Relaxed structures: Pm-3m NdZn(100) on P-3m1 Ag2BaS2(0001)

6 cells of NdZn(100) on 5 of Ag2BaS2(0001), with [001] along [1-100]; the film is strained by +3.2% and −0.7% in the plane and −1.9% along its normal. The learned potential PET-MAD placed the film on the substrate, for up to three pairs of terminations. DFT then relaxed up to 6 Å on each side of the interface, with the rest of the substrate held and the rest of the film rigid, and the same atoms of each slab alone.

The interface (40 Ag, 20 Ba, 24 Nd, 40 S and 24 Zn atoms), relaxed in r2SCAN+rVV10:
148
Lattice="0 7.5389 0 -10.8815 -3.7695 0 0 0 56" pbc="T T F"
Ag -8.704 -2.514 7.187
Ag -10.88 1.256 7.187
Ag -6.527 1.256 7.187
Ag -2.175 1.256 7.187
Ag -4.351 5.025 7.187
S -10.88 -1.257 7.659
S -6.527 -1.257 7.659
S -8.704 2.513 7.659
S -4.351 2.513 7.659
S -2.175 6.282 7.659
Ba -10.879 -3.769 9.588
Ba -8.703 0 9.588
Ba -4.35 0 9.588
Ba -6.527 3.77 9.588
Ba -2.174 3.77 9.588
S -8.703 -2.514 11.431
S -10.879 1.255 11.431
S -6.526 1.255 11.431
S -2.174 1.255 11.431
S -4.35 5.025 11.431
Ag -6.529 -1.256 12.315
Ag -8.705 2.513 12.315
Ag -4.353 2.513 12.315
Ag 0 2.513 12.315
Ag -2.176 6.282 12.315
Ag -8.705 -2.513 14.095
Ag -6.529 1.257 14.095
Ag -2.176 1.256 14.095
Ag -4.353 5.026 14.095
Ag 0 5.026 14.095
S -6.529 -1.256 14.963
S -8.705 2.513 14.963
S -4.353 2.513 14.963
S 0 2.513 14.963
S -2.176 6.282 14.963
Ba -8.705 0 16.807
Ba -4.353 0 16.807
Ba 0 0 16.807
Ba -6.529 3.769 16.807
Ba -2.176 3.769 16.807
S -8.705 -2.513 18.65
S -6.529 1.257 18.65
S -2.176 1.256 18.65
S -4.353 5.026 18.65
S 0 5.026 18.65
Ag -6.529 -1.256 19.518
Ag -8.705 2.513 19.518
Ag -4.353 2.513 19.518
Ag 0 2.513 19.518
Ag -2.176 6.282 19.518
Ag -8.705 -2.513 21.298
Ag -6.529 1.257 21.298
Ag -2.176 1.256 21.298
Ag -4.353 5.026 21.298
Ag 0 5.026 21.298
S -6.529 -1.256 22.166
S -8.705 2.513 22.166
S -4.353 2.513 22.166
S 0 2.513 22.166
S -2.176 6.282 22.166
Ba -8.705 0 24.009
Ba -4.353 0 24.009
Ba 0 0 24.009
Ba -6.529 3.769 24.009
Ba -2.176 3.769 24.009
S -8.705 -2.513 25.853
S -6.529 1.257 25.853
S -2.176 1.256 25.853
S -4.353 5.026 25.853
S 0 5.026 25.853
Ag -6.529 -1.256 26.721
Ag -8.705 2.513 26.721
Ag -4.353 2.513 26.721
Ag 0 2.513 26.721
Ag -2.176 6.282 26.721
Ag -8.705 -2.513 28.501
Ag -6.529 1.257 28.501
Ag -2.176 1.256 28.501
Ag -4.353 5.026 28.501
Ag 0 5.026 28.501
S -8.73 2.522 29.342
S -4.323 2.491 29.343
S -6.534 -1.188 29.354
S -0.008 2.442 29.386
S -2.158 6.261 29.419
Ba -6.501 3.818 31.047
Ba -8.796 0.04 31.173
Ba -4.333 0.022 31.248
Ba -2.167 3.697 31.229
Ba -10.823 3.71 31.305
S -6.677 1.439 32.888
S -8.428 -2.386 32.967
S -4.387 4.93 33.047
S -2.057 1.216 33.211
S -0.273 4.42 33.511
Ag -4.58 2.502 34.029
Ag -8.609 2.925 34.339
Ag -4.802 -0.446 34.544
Ag -7.855 -0.247 34.456
Ag -0.66 6.816 34.57
Nd -10.37 -1.882 35.025
Nd -2.638 4.635 35.362
Nd -6.4 4.765 35.392
Nd -2.759 1.083 36.01
Nd -10.055 1.173 36.246
Nd -6.404 1.462 36.282
Zn -8.579 3.616 37.211
Zn -8.054 -0.997 37.284
Zn -4.716 -0.976 37.352
Zn -1.077 3.004 37.534
Zn -0.646 7.21 37.455
Zn -4.393 3.322 37.604
Nd -10.018 -2.316 39.325
Nd -6.382 4.809 39.306
Nd -2.655 5.146 39.311
Nd -6.37 0.993 39.413
Nd -9.908 1.399 39.445
Nd -2.846 1.285 39.459
Zn -8.18 -0.617 41.22
Zn -4.553 -0.617 41.22
Zn -8.18 3.153 41.22
Zn -4.553 3.153 41.22
Zn -0.926 3.153 41.22
Zn -0.926 6.922 41.22
Nd -9.993 -2.502 43.01
Nd -9.993 1.268 43.01
Nd -6.366 1.268 43.01
Nd -2.739 1.268 43.01
Nd -6.366 5.037 43.01
Nd -2.739 5.037 43.01
Zn -8.176 -0.619 44.901
Zn -4.549 -0.619 44.901
Zn -8.176 3.15 44.901
Zn -4.549 3.15 44.901
Zn -0.921 3.15 44.901
Zn -0.921 6.92 44.901
Nd -9.991 -2.509 46.782
Nd -9.991 1.261 46.782
Nd -6.364 1.261 46.782
Nd -2.736 1.261 46.782
Nd -6.364 5.03 46.782
Nd -2.736 5.03 46.782
Zn -8.174 -0.624 48.483
Zn -4.547 -0.624 48.483
Zn -8.174 3.145 48.483
Zn -4.547 3.145 48.483
Zn -0.92 3.145 48.483
Zn -0.92 6.915 48.483

The strained slab of Pm-3m NdZn(100) alone (24 Nd and 24 Zn atoms), relaxed in r2SCAN+rVV10:
48
Lattice="0 7.5389 0 -10.8815 -3.7695 0 0 0 25.92" pbc="T T F"
Nd -9.976 -2.545 6.793
Nd -9.976 1.225 6.793
Nd -6.349 1.225 6.793
Nd -2.721 1.225 6.793
Nd -6.349 4.994 6.793
Nd -2.721 4.994 6.793
Zn -8.162 -0.66 8.39
Zn -4.535 -0.66 8.39
Zn -8.162 3.109 8.39
Zn -4.535 3.109 8.39
Zn -0.908 3.109 8.39
Zn -0.908 6.879 8.39
Nd -9.976 -2.545 10.271
Nd -9.976 1.225 10.271
Nd -6.349 1.225 10.271
Nd -2.722 1.225 10.271
Nd -6.349 4.994 10.271
Nd -2.722 4.994 10.271
Zn -8.163 -0.659 12.074
Zn -4.536 -0.659 12.074
Zn -8.163 3.11 12.074
Zn -4.536 3.11 12.074
Zn -0.909 3.11 12.074
Zn -0.909 6.88 12.074
Nd -9.977 -2.544 13.864
Nd -9.977 1.226 13.864
Nd -6.349 1.225 13.864
Nd -2.722 1.225 13.864
Nd -6.349 4.995 13.864
Nd -2.722 4.995 13.864
Zn -8.159 -0.661 15.754
Zn -4.532 -0.661 15.754
Zn -8.159 3.108 15.754
Zn -4.532 3.108 15.754
Zn -0.905 3.108 15.754
Zn -0.905 6.878 15.754
Nd -9.974 -2.551 17.635
Nd -9.974 1.218 17.635
Nd -6.347 1.218 17.635
Nd -2.72 1.218 17.635
Nd -6.347 4.988 17.635
Nd -2.72 4.988 17.635
Zn -8.157 -0.666 19.337
Zn -4.53 -0.666 19.337
Zn -8.157 3.103 19.337
Zn -4.53 3.103 19.337
Zn -0.903 3.103 19.337
Zn -0.903 6.872 19.337

The interface (40 Ag, 20 Ba, 24 Nd, 40 S and 24 Zn atoms), relaxed in r2SCAN+rVV10:
148
Lattice="0 7.5389 0 -10.8815 -3.7695 0 0 0 56" pbc="T T F"
Ag -8.704 -2.514 7.445
Ag -10.88 1.256 7.445
Ag -6.527 1.256 7.445
Ag -2.175 1.256 7.445
Ag -4.351 5.025 7.445
S -10.88 -1.257 7.917
S -6.527 -1.257 7.917
S -8.704 2.513 7.917
S -4.351 2.513 7.917
S -2.175 6.282 7.917
Ba -10.879 -3.769 9.846
Ba -8.703 0 9.846
Ba -4.35 0 9.846
Ba -6.527 3.77 9.846
Ba -2.174 3.77 9.846
S -8.703 -2.514 11.689
S -10.879 1.255 11.689
S -6.526 1.255 11.689
S -2.174 1.255 11.689
S -4.35 5.025 11.689
Ag -6.529 -1.256 12.573
Ag -8.705 2.513 12.573
Ag -4.353 2.513 12.573
Ag 0 2.513 12.573
Ag -2.176 6.282 12.573
Ag -8.705 -2.513 14.354
Ag -6.529 1.257 14.354
Ag -2.176 1.256 14.354
Ag -4.353 5.026 14.354
Ag 0 5.026 14.354
S -6.529 -1.256 15.222
S -8.705 2.513 15.222
S -4.353 2.513 15.222
S 0 2.513 15.222
S -2.176 6.282 15.222
Ba -8.705 0 17.065
Ba -4.353 0 17.065
Ba 0 0 17.065
Ba -6.529 3.769 17.065
Ba -2.176 3.769 17.065
S -8.705 -2.513 18.908
S -6.529 1.257 18.908
S -2.176 1.256 18.908
S -4.353 5.026 18.908
S 0 5.026 18.908
Ag -6.529 -1.256 19.776
Ag -8.705 2.513 19.776
Ag -4.353 2.513 19.776
Ag 0 2.513 19.776
Ag -2.176 6.282 19.776
Ag -8.705 -2.513 21.556
Ag -6.529 1.257 21.556
Ag -2.176 1.256 21.556
Ag -4.353 5.026 21.556
Ag 0 5.026 21.556
S -6.529 -1.256 22.424
S -8.705 2.513 22.424
S -4.353 2.513 22.424
S 0 2.513 22.424
S -2.176 6.282 22.424
Ba -8.705 0 24.268
Ba -4.353 0 24.268
Ba 0 0 24.268
Ba -6.529 3.769 24.268
Ba -2.176 3.769 24.268
S -8.705 -2.513 26.111
S -6.529 1.257 26.111
S -2.176 1.256 26.111
S -4.353 5.026 26.111
S 0 5.026 26.111
Ag -6.529 -1.256 26.979
Ag -8.705 2.513 26.979
Ag -4.353 2.513 26.979
Ag 0 2.513 26.979
Ag -2.176 6.282 26.979
Ag -8.705 -2.513 28.759
Ag -6.529 1.257 28.759
Ag -2.176 1.256 28.759
Ag -4.353 5.026 28.759
Ag 0 5.026 28.759
S -6.528 -1.241 29.614
S -8.696 2.515 29.63
S -4.362 2.512 29.631
S -0.004 2.516 29.632
S -2.173 6.286 29.633
Ba -6.529 3.821 31.439
Ba -8.705 -0.016 31.48
Ba -4.353 -0.019 31.485
Ba -10.853 3.771 31.489
Ba -2.206 3.769 31.485
S -10.867 1.224 33.235
S -2.193 1.23 33.236
S -6.531 1.349 33.233
S -8.757 -2.468 33.406
S -4.299 5.062 33.416
Ag -6.529 -2.006 34.604
Ag -8.277 2.769 34.694
Ag -4.764 2.761 34.683
Ag -0.27 1.891 34.91
Ag -1.905 5.647 34.919
Zn -10.126 0.669 35.383
Zn -2.921 0.667 35.39
Zn -6.491 0.584 35.477
Zn -10.454 3.276 36.043
Zn -2.616 3.271 36.073
Zn -6.514 3.532 36.472
Nd -8.61 -1.866 36.816
Nd -4.443 5.67 36.82
Nd -8.423 1.63 37.794
Nd -4.613 1.595 37.801
Nd -1.104 1.38 37.899
Nd -1.043 5.147 37.902
Zn -6.496 3.973 39.064
Zn -6.532 -0.641 39.338
Zn -3.1 3.644 39.393
Zn -10.008 -0.569 39.46
Zn -3.012 -0.579 39.481
Zn -10.004 3.593 39.454
Nd -8.335 -2.244 41.29
Nd -8.335 1.526 41.29
Nd -4.708 1.526 41.29
Nd -1.08 1.526 41.29
Nd -4.708 5.295 41.29
Nd -1.08 5.295 41.29
Zn -10.148 -0.359 43.081
Zn -6.521 -0.359 43.081
Zn -2.894 -0.359 43.081
Zn -10.148 3.41 43.081
Zn -6.521 3.41 43.081
Zn -2.894 3.41 43.081
Nd -8.336 -2.246 44.93
Nd -8.336 1.523 44.93
Nd -4.709 1.523 44.93
Nd -1.082 1.523 44.93
Nd -4.709 5.293 44.93
Nd -1.082 5.293 44.93
Zn -10.145 -0.365 46.877
Zn -6.517 -0.365 46.877
Zn -2.89 -0.365 46.877
Zn -10.145 3.405 46.877
Zn -6.517 3.405 46.877
Zn -2.89 3.405 46.877
Nd -8.332 -2.253 48.569
Nd -8.332 1.517 48.569
Nd -4.704 1.517 48.569
Nd -1.077 1.517 48.569
Nd -4.704 5.286 48.569
Nd -1.077 5.286 48.569

The strained slab of Pm-3m NdZn(100) alone (24 Nd and 24 Zn atoms), relaxed in r2SCAN+rVV10:
48
Lattice="0 7.5389 0 -10.8815 -3.7695 0 0 0 25.92" pbc="T T F"
Zn -9.547 -0.243 6.596
Zn -3.473 -0.246 6.589
Zn -9.563 4.103 6.589
Zn -3.491 4.102 6.597
Zn -6.523 -0.369 6.847
Zn -6.515 4.227 6.848
Nd -1.174 1.919 7.975
Nd -0.981 5.708 7.975
Nd -8.328 1.938 8.47
Nd -4.709 1.919 8.469
Nd -8.429 -1.844 8.67
Nd -4.609 5.702 8.67
Zn -10.393 0.109 10.11
Zn -2.626 0.096 10.095
Zn -2.645 3.75 10.109
Zn -10.412 3.762 10.095
Zn -6.527 0.115 10.363
Zn -6.511 3.744 10.362
Nd -8.333 -1.84 12.072
Nd -8.333 1.93 12.072
Nd -4.706 1.93 12.072
Nd -1.079 1.93 12.072
Nd -4.706 5.699 12.072
Nd -1.079 5.699 12.072
Zn -10.147 0.045 13.862
Zn -6.52 0.045 13.862
Zn -2.892 0.045 13.862
Zn -10.147 3.814 13.862
Zn -6.52 3.814 13.862
Zn -2.892 3.814 13.862
Nd -8.335 -1.842 15.712
Nd -8.335 1.927 15.712
Nd -4.708 1.927 15.712
Nd -1.08 1.927 15.712
Nd -4.708 5.697 15.712
Nd -1.08 5.697 15.712
Zn -10.143 0.039 17.658
Zn -6.516 0.039 17.658
Zn -2.889 0.039 17.658
Zn -10.143 3.809 17.658
Zn -6.516 3.809 17.658
Zn -2.889 3.809 17.658
Nd -8.33 -1.849 19.351
Nd -8.33 1.921 19.351
Nd -4.703 1.921 19.351
Nd -1.075 1.921 19.351
Nd -4.703 5.69 19.351
Nd -1.075 5.69 19.351
